Relaxed crystal structures

Ag3In(PO4)2 (C2/m), relaxed in r2SCAN:
{"group": "C2/m", "cell": {"a": 8.731, "b": 5.52, "c": 7.36, "beta": 94.56}, "sites": [["Ag", "2a", 0, 0, 0], ["Ag", "4i", 0.338, 0, 0.83], ["In", "2c", 0, 0, 0.5], ["P", "4i", 0.3385, 0, 0.2926], ["O", "4i", 0.2383, 0, 0.4528], ["O", "4i", 0.2415, 0, 0.1089], ["O", "8j", 0.0545, 0.274, 0.7032]]}

Ag2(NO3)F (P-6m2), relaxed in r2SCAN:
{"group": "P-6m2", "cell": {"a": 5.124, "c": 4.39}, "sites": [["Ag", "1a", 0, 0, 0], ["Ag", "1d", "1/3", "2/3", 0.5], ["F", "1c", "1/3", "2/3", 0], ["N", "1f", "2/3", "1/3", 0.5], ["O", "3k", 0.8086, 0.1914, 0.5]]}

Ag(HF)(NO3) (P212121), relaxed in r2SCAN:
{"group": "P2_12_12_1", "cell": {"a": 5.207, "b": 8.74, "c": 7.048}, "sites": [["Ag", "4a", 0.2258, 0.5941, 0.6336], ["N", "4a", 0.7465, 0.4457, 0.826], ["O", "4a", 0.6685, 0.577, 0.7774], ["O", "4a", 0.5888, 0.3481, 0.8841], ["O", "4a", 0.9789, 0.412, 0.8123], ["F", "4a", 0.1618, 0.6803, 0.0085], ["H", "4a", 0.1862, 0.7676, 0.0875]]}

NaAg(NO3)F (P212121), relaxed in r2SCAN:
{"group": "P2_12_12_1", "cell": {"a": 11.812, "b": 9.463, "c": 3.31}, "sites": [["Na", "4a", 0.3499, 0.5774, 0.1017], ["Ag", "4a", 0.3357, 0.1599, 0.1505], ["N", "4a", 0.4522, 0.8942, 0.0035], ["O", "4a", 0.3558, 0.9241, 0.1553], ["O", "4a", 0.4799, 0.7689, 0.9606], ["O", "4a", 0.5156, 0.9935, -0.0989], ["F", "4a", 0.2641, 0.3658, 0.1039]]}

KAg(NO3)F (P212121), relaxed in r2SCAN:
{"group": "P2_12_12_1", "cell": {"a": 12.79, "b": 9.164, "c": 3.605}, "sites": [["Ag", "4a", 0.3462, 0.574, 0.3108], ["K", "4a", 0.3582, 0.185, -0.2139], ["N", "4a", 0.4401, 0.8724, 0.0945], ["O", "4a", 0.3548, 0.9194, 0.2102], ["O", "4a", 0.4707, 0.7449, 1.1773], ["O", "4a", 0.4981, 0.9501, 0.8958], ["F", "4a", 0.2725, 0.3477, 0.2904]]}

CsAg(NO3)F (P-6m2), relaxed in r2SCAN:
{"group": "P-6m2", "cell": {"a": 5.513, "c": 4.709}, "sites": [["Cs", "1a", 0, 0, 0], ["Ag", "1d", "1/3", "2/3", 0.5], ["F", "1c", "1/3", "2/3", 0], ["N", "1f", "2/3", "1/3", 0.5], ["O", "3k", 0.7978, 0.2022, 0.5]]}

RbAg(NO3)F (P-6m2), relaxed in r2SCAN:
{"group": "P-6m2", "cell": {"a": 5.376, "c": 4.611}, "sites": [["Rb", "1a", 0, 0, 0], ["Ag", "1d", "1/3", "2/3", 0.5], ["F", "1c", "1/3", "2/3", 0], ["N", "1f", "2/3", "1/3", 0.5], ["O", "3k", 0.8012, 0.1988, 0.5]]}

RbAg(NO3)F (Pnn2), relaxed in r2SCAN:
{"group": "Pnn2", "cell": {"a": 5.261, "b": 8.789, "c": 9.869}, "sites": [["Rb", "2a", 0, 0, 0], ["Rb", "2b", 0, 0.5, 0.089], ["Ag", "4c", 0.001, 0.2358, 0.3978], ["N", "4c", 0.0052, 0.7118, 0.7257], ["O", "4c", 0.0184, 0.2827, 0.8529], ["O", "4c", 0.1879, 0.2913, 0.6526], ["O", "4c", 0.2232, 0.7105, 0.675], ["F", "2a", 0, 0, 0.4913], ["F", "2b", 0, 0.5, 0.3736]]}

KAg(NO3)F (Imm2), relaxed in r2SCAN:
{"group": "Imm2", "cell": {"a": 5.131, "b": 8.493, "c": 9.605}, "sites": [["K", "2a", 0, 0, 0], ["K", "2b", 0, 0.5, 0.1093], ["Ag", "4d", 0, 0.2253, 0.4106], ["N", "4d", 0, 0.2987, 0.737], ["O", "4d", 0, 0.2894, 0.8687], ["O", "8e", 0.212, 0.3027, 0.6738], ["F", "2a", 0, 0, 0.5404], ["F", "2b", 0, 0.5, 0.3812]]}

RbKAg2(NO3)2F2 (Imm2), relaxed in r2SCAN:
{"group": "Imm2", "cell": {"a": 5.196, "b": 8.672, "c": 9.756}, "sites": [["Rb", "2a", 0, 0, 0], ["K", "2b", 0, 0.5, 0.0943], ["Ag", "4d", 0, 0.2657, 0.6959], ["N", "4d", 0, 0.2082, 0.3689], ["O", "4d", 0, 0.2267, 0.2403], ["O", "8e", 0.2093, 0.1997, 0.4311], ["F", "2a", 0, 0, 0.7154], ["F", "2b", 0, 0.5, 0.5934]]}

KNaAg2(NO3)2F2 (Imm2), relaxed in r2SCAN:
{"group": "Imm2", "cell": {"a": 5.044, "b": 8.192, "c": 9.435}, "sites": [["Na", "2a", 0, 0, 0], ["K", "2b", 0, 0.5, 0.1176], ["Ag", "4d", 0, 0.2161, 0.4069], ["N", "4d", 0, 0.2984, 0.7328], ["O", "4d", 0, 0.269, 0.8654], ["O", "8e", 0.2158, 0.3124, 0.6701], ["F", "2a", 0, 0, 0.559], ["F", "2b", 0, 0.5, 0.39]]}

CsRbAg2(NO3)2F2 (P-6m2), relaxed in r2SCAN:
{"group": "P-6m2", "cell": {"a": 5.438, "c": 9.313}, "sites": [["Rb", "1a", 0, 0, 0], ["Cs", "1b", 0, 0, 0.5], ["Ag", "2h", "1/3", "2/3", 0.2488], ["F", "1c", "1/3", "2/3", 0], ["F", "1d", "1/3", "2/3", 0.5], ["N", "2i", "2/3", "1/3", 0.2369], ["O", "6n", 0.7996, 0.2004, 0.2374]]}

K3NaAg4(NO3)4F4 (Pm), relaxed in r2SCAN:
{"group": "Pm", "cell": {"a": 5.137, "b": 8.342, "c": 9.516, "beta": 88.67}, "sites": [["Na", "1a", 0.0522, 0, 0.0188], ["K", "1b", 0.5055, 0.5, 0.5025], ["K", "1b", -0.0024, 0.5, 0.1077], ["K", "1a", 0.4993, 0, 0.6137], ["Ag", "2c", 0.0114, 0.2236, 0.409], ["Ag", "2c", 0.4931, 0.2738, 0.9105], ["N", "2c", -0.0026, 0.2884, 0.743], ["O", "2c", -0.0143, 0.2658, 0.8747], ["O", "2c", 0.214, 0.3014, 0.6824], ["O", "2c", 0.7913, 0.298, 0.6768], ["N", "2c", 0.5103, 0.192, 0.2314], ["O", "2c", 0.5259, 0.2085, 0.3632], ["O", "2c", 0.2894, 0.1861, 0.1787], ["O", "2c", 0.7124, 0.1837, 0.1574], ["F", "1a", 0.0059, 0, 0.5433], ["F", "1b", 0.4985, 0.5, 0.0477], ["F", "1b", 0.0104, 0.5, 0.3803], ["F", "1a", 0.4088, 0, 0.8814]]}

K3NaAg4(NO3)4F4 (P1), relaxed in r2SCAN:
{"group": "P1", "cell": {"a": 12.593, "b": 9.135, "c": 3.504, "alpha": 89.54, "beta": 88.2, "gamma": 87.48}, "sites": [["Na", "1a", 0.3555, 0.5527, 0.234], ["Ag", "1a", 0.1653, 0.4021, 0.7972], ["Ag", "1a", 0.64, 0.0924, 0.2316], ["Ag", "1a", 0.8453, 0.926, 0.6983], ["Ag", "1a", 0.345, 0.1627, 0.7511], ["K", "1a", 0.1481, 0.7962, 0.2564], ["K", "1a", 0.6375, 0.7003, 0.7349], ["K", "1a", 0.8567, 0.3148, 0.2501], ["N", "1a", 0.4315, 0.8869, 0.0877], ["N", "1a", 0.0629, 0.1143, 0.5914], ["N", "1a", 0.5508, 0.3852, 0.5509], ["N", "1a", 0.9429, 0.6189, 0.8973], ["O", "1a", 0.3395, 0.9414, 0.1562], ["O", "1a", 0.1481, 0.0577, 0.7046], ["O", "1a", 0.6332, 0.4209, 0.3734], ["O", "1a", 0.8545, 0.5783, 0.8008], ["O", "1a", 0.4585, 0.763, 0.215], ["O", "1a", 0.0353, 0.2458, 0.6739], ["O", "1a", 0.5293, 0.252, 0.5852], ["O", "1a", 0.9741, 0.7441, 0.7991], ["O", "1a", 0.4965, 0.9588, 0.8914], ["O", "1a", 0.0021, 0.0425, 0.396], ["O", "1a", 0.4882, 0.4812, 0.6971], ["O", "1a", 1.0029, 0.537, 0.0914], ["F", "1a", 0.2943, 0.3293, 0.2713], ["F", "1a", 0.248, 0.6206, 0.7497], ["F", "1a", 0.7223, 0.8598, 0.2232], ["F", "1a", 0.7695, 0.1562, 0.7625]]}

K3NaAg4(NO3)4F4 (Pm), relaxed in r2SCAN:
{"group": "Pm", "cell": {"a": 5.102, "b": 8.425, "c": 9.379, "beta": 89.82}, "sites": [["K", "1a", 0, 0, 0], ["K", "1b", 0.4995, 0.5, 0.5054], ["K", "1b", -0.0007, 0.5, 0.1268], ["Na", "1a", 0.5243, 0, 0.6321], ["Ag", "2c", -0.0019, 0.2151, 0.427], ["Ag", "2c", 0.5009, 0.2787, 0.9226], ["N", "2c", -0.0008, 0.3013, 0.7492], ["O", "2c", 0.0066, 0.2962, 0.8844], ["O", "2c", 0.2083, 0.3007, 0.6807], ["O", "2c", 0.7822, 0.3057, 0.6889], ["N", "2c", 0.4979, 0.1913, 0.2543], ["O", "2c", 0.4958, 0.1954, 0.3895], ["O", "2c", 0.2857, 0.19, 0.1888], ["O", "2c", 0.7119, 0.1902, 0.1899], ["F", "1a", 0.966, 0, 0.5806], ["F", "1b", 0.5001, 0.5, 0.0655], ["F", "1b", -0.0019, 0.5, 0.3994], ["F", "1a", 0.5029, 0, 0.8714]]}
